Relaxed structures from a DFT study of Zr in place of Hf at the 180° domain wall on (010) in polar orthorhombic (Pca21) HfO2

They can include metastable forms and reference structures, such as a clean host or a free molecule. Learned potentials proposed many of the starting structures, and made any amorphous part.

The defect with the wall at one place (Hf55O112Zr), relaxed in r2SCAN+rVV10:
168
Lattice="5.013 5.2835 0 -5.013 5.2835 0 0.0002 0.0002 35.412" pbc="T T T"
O -1.211 1.379 0.217
O -3.717 6.545 0.217
O 1.296 6.545 0.217
O -1.21 6.662 0.217
Hf 0.077 2.822 1.165
Hf -2.43 5.102 1.165
Hf 2.583 5.102 1.165
Hf 0.077 8.106 1.165
O -3.079 3.321 2.139
O 1.934 3.322 2.139
O -0.573 4.602 2.139
O -0.573 9.886 2.139
O -0.562 1.96 2.9
O -3.068 5.964 2.9
O 1.944 5.964 2.9
O -0.562 7.243 2.9
Hf 0.103 0.174 3.871
Hf 0.103 5.458 3.871
Hf -2.403 7.749 3.871
Hf 2.61 7.749 3.871
O -1.154 3.869 4.854
O -3.661 4.055 4.854
O 1.352 4.055 4.854
O -1.154 9.152 4.854
O -1.155 1.225 5.248
O -1.155 6.508 5.248
O -3.661 6.699 5.248
O 1.352 6.699 5.248
Hf 0.099 2.812 6.23
Hf -2.407 5.111 6.231
Hf 2.606 5.111 6.231
Hf 0.099 8.096 6.231
O -3.098 3.34 7.225
O 1.916 3.34 7.225
O -0.591 4.583 7.225
O -0.591 9.867 7.225
O -0.59 1.942 7.941
O -3.096 5.981 7.94
O 1.917 5.981 7.94
O -0.59 7.226 7.94
Hf 0.102 0.17 8.933
Hf 0.102 5.454 8.933
Hf -2.405 7.754 8.933
Hf 2.609 7.754 8.933
O -1.153 3.861 9.924
O -3.659 4.063 9.924
O 1.354 4.063 9.924
O -1.153 9.144 9.924
O -1.152 1.219 10.308
O -1.152 6.502 10.308
O -3.659 6.705 10.307
O 1.354 6.705 10.308
Hf 0.102 2.811 11.298
Hf -2.405 5.113 11.298
Hf 2.608 5.112 11.298
Hf 0.102 8.095 11.297
O -3.098 3.341 12.293
O 1.914 3.341 12.293
O -0.592 4.582 12.293
O -0.592 9.867 12.293
O -0.591 1.942 13.005
O -3.099 5.982 13.005
O 1.914 5.983 13.005
O -0.592 7.225 13.005
Hf 0.101 0.17 14.001
Hf 0.1 5.455 13.998
Hf -2.405 7.754 14
Hf 2.609 7.755 14
O -1.153 3.862 14.991
O -3.659 4.062 14.991
O 1.352 4.063 14.99
O -1.154 9.145 14.988
O -1.153 1.22 15.375
O -1.152 6.505 15.374
O -3.659 6.705 15.375
O 1.354 6.705 15.375
Hf 0.103 2.815 16.365
Hf -2.402 5.113 16.365
Hf 2.603 5.114 16.363
Hf 0.101 8.095 16.364
O -0.595 9.871 17.348
O -3.101 3.347 17.364
O 1.918 3.342 17.361
O -0.586 4.59 17.356
O -0.594 1.954 18.074
O -3.083 5.989 18.074
O 1.921 5.984 18.077
O -0.584 7.232 18.078
Zr 0.097 0.166 19.067
Hf 0.102 5.455 19.071
Hf -2.404 7.754 19.072
Hf 2.607 7.756 19.073
O -1.15 3.869 20.053
O -3.653 4.053 20.065
O 1.355 4.06 20.056
O -1.156 9.142 20.067
O -1.149 6.509 20.449
O 1.355 6.696 20.45
O -1.155 1.235 20.456
O -3.652 6.702 20.456
Hf 0.106 2.818 21.434
Hf -2.399 5.109 21.436
Hf 2.611 5.108 21.436
Hf 0.108 8.098 21.437
O -3.065 3.323 22.41
O 1.944 3.326 22.41
O -0.559 4.603 22.406
O -0.56 9.886 22.408
O -0.569 1.962 23.167
O -3.076 5.964 23.168
O 1.935 5.964 23.167
O -0.571 7.245 23.169
Hf 0.079 0.181 24.141
Hf 0.079 5.465 24.142
Hf -2.428 7.745 24.141
Hf 2.586 7.744 24.142
O 1.298 3.905 25.091
O -1.209 4.021 25.089
O 3.804 4.021 25.09
O 1.298 9.188 25.09
O -1.18 1.262 25.528
O -1.18 6.545 25.529
O -3.686 6.664 25.528
O 1.326 6.663 25.528
Hf 0.039 2.824 26.476
Hf -2.468 5.102 26.476
Hf 2.545 5.102 26.476
Hf 0.039 8.107 26.476
O -1.821 3.321 27.447
O -4.328 4.605 27.448
O 0.686 4.605 27.448
O -1.821 8.604 27.448
O 0.676 1.962 28.212
O -1.831 5.964 28.212
O 3.183 5.964 28.212
O 0.676 7.245 28.212
Hf 0.014 0.177 29.182
Hf 0.015 5.46 29.182
Hf -2.492 7.749 29.182
Hf 2.521 7.749 29.182
O 1.272 3.876 30.156
O -1.235 4.05 30.156
O 3.778 4.05 30.156
O 1.272 9.159 30.156
O -1.235 1.408 30.563
O -3.742 6.518 30.563
O 1.271 6.518 30.563
O -1.235 6.691 30.563
Hf 0.014 2.818 31.537
Hf -2.492 5.107 31.536
Hf 2.521 5.107 31.536
Hf 0.014 8.102 31.537
O -1.831 3.322 32.507
O -4.337 4.603 32.507
O 0.676 4.603 32.507
O -1.831 8.606 32.507
O 0.684 1.963 33.271
O -1.822 5.962 33.271
O 3.191 5.962 33.271
O 0.685 7.247 33.271
Hf 0.037 0.181 34.243
Hf 0.037 5.465 34.243
Hf -2.469 7.743 34.242
Hf 2.544 7.743 34.242
O -1.182 3.904 35.191
O -3.689 4.021 35.191
O 1.324 4.021 35.191
O -1.182 9.187 35.191
